Relaxed surfaces of Hf3YS6 (C2/m)

Miller indices refer to the conventional cell with roughly a = 6.3 Å, b = 10.9 Å, c = 6.6 Å, beta = 108.6°. A slab's termination, or an adsorbate's site, needn't be the most stable one. Unless it was free, the lattice is the bulk crystal's, which may come from another functional.

A (10-1) slab (12 Hf, 24 S and 4 Y atoms), relaxed in r2SCAN+rVV10:
40
Lattice="7.5689 0 0 0 10.7663 0 0 0 23.2607" pbc="T T F"
S 5.927 3.636 7.306
S 5.927 7.13 7.306
S 5.891 0 7.598
S 1.836 3.57 7.686
S 1.836 7.196 7.686
S 1.712 0 7.782
Y 3.861 5.383 7.87
Hf 0.003 1.833 8.014
Hf 0.046 5.383 7.968
Hf 0.003 8.934 8.014
Y 5.41 0 10.27
S 3.546 1.864 10.289
S 7.417 5.383 10.327
S 3.546 8.902 10.289
Hf 1.795 0 10.403
S 7.449 1.836 10.423
Hf 1.753 3.611 10.389
S 3.632 5.383 10.421
Hf 1.753 7.155 10.389
S 7.449 8.93 10.423
S 1.475 0 12.84
S 5.227 3.547 12.837
S 5.227 7.219 12.837
S 5.259 0 12.934
Hf 3.354 1.772 12.871
Hf 3.312 5.383 12.858
Hf 3.354 8.994 12.871
S 1.561 3.519 12.972
Y 7.266 5.383 12.991
S 1.561 7.247 12.972
Hf 5.104 3.55 15.247
Hf 5.104 7.216 15.247
Hf 5.061 0 15.293
Y 1.246 0 15.39
S 3.395 5.383 15.478
S 3.271 1.813 15.575
S 3.271 8.953 15.575
S 6.785 5.383 15.662
S 6.749 1.747 15.955
S 6.749 9.019 15.955

A (131) slab (12 Hf, 24 S and 4 Y atoms), relaxed in r2SCAN+rVV10:
40
Lattice="8.376 0 0 -3.7616 9.7278 0 0 0 23.2428" pbc="T T F"
S 4.215 6.859 7.273
S 2.718 3.696 7.358
S 1.165 0.402 7.571
S -0.97 5.403 7.678
S 0.465 8.662 7.694
S 5.811 2.174 7.775
Y 1.622 6.158 7.88
Hf 3.455 1.386 7.982
Hf 5.036 4.558 7.99
Hf -1.938 7.746 7.992
Y 0.696 0.655 10.282
S -0.108 3.136 10.302
S 4.757 4.655 10.343
S 2.859 9.519 10.274
S 3.372 1.4 10.383
Hf 5.86 2.295 10.381
Hf -1.139 5.363 10.37
S 1.372 6.242 10.407
S -1.954 7.836 10.395
Hf 0.552 8.675 10.396
Hf 1.149 6.404 12.847
S 3.655 7.243 12.848
S 0.329 8.837 12.835
S 0.705 0.696 12.9
S 5.57 2.215 12.941
Hf -0.397 3.056 12.861
S 2.091 3.951 12.86
Hf 2.841 9.716 12.873
Y 4.767 4.696 12.961
S -1.158 5.56 12.969
Hf 0.426 0.793 15.253
Hf 2.007 3.965 15.261
Hf 3.639 7.333 15.25
Y 0.079 8.921 15.363
S -0.348 3.177 15.468
S 1.236 6.417 15.548
S 2.671 9.676 15.565
S 4.297 4.949 15.672
S 2.745 1.655 15.885
S -2.514 8.22 15.97

A (001) slab (12 Hf, 24 S and 4 Y atoms), relaxed in r2SCAN+rVV10:
40
Lattice="6.216 0 0 -0.0006 10.7668 0 0 0 27.9655" pbc="T T F"
Y 5.721 0.887 8.041
S 1.724 0.885 9.186
S 4.635 9.758 9.238
S 4.635 2.788 9.258
S 1.566 4.471 9.333
S 1.571 8.068 9.342
S 4.661 6.277 9.393
Hf 0.528 2.604 10.746
Hf 0.549 6.266 10.741
Hf 0.52 9.926 10.744
Hf 3.607 0.884 10.767
Hf 3.653 4.412 10.805
Hf 3.666 8.162 10.808
S 5.719 0.85 12.3
S 2.545 2.679 12.327
S 5.732 4.474 12.295
S 2.605 6.264 12.293
S 5.695 8.065 12.297
S 2.611 9.93 12.331
Y 4.651 2.639 13.999
Y 1.566 8.124 13.967
S 3.606 0.833 15.635
S 3.672 8.085 15.639
S 0.523 2.698 15.668
S 3.612 4.5 15.672
S 0.485 6.289 15.671
S 0.498 9.914 15.666
Hf 5.697 0.837 17.222
Hf 2.551 2.602 17.158
Hf 5.668 4.498 17.224
Hf 2.565 6.352 17.161
Hf 5.689 8.16 17.219
Hf 2.611 9.88 17.198
S 4.646 2.696 18.623
S 1.556 4.487 18.572
S 4.651 6.293 18.633
S 1.582 1.005 18.727
S 1.582 7.975 18.707
S 4.493 9.879 18.78
Y 0.497 9.877 19.925
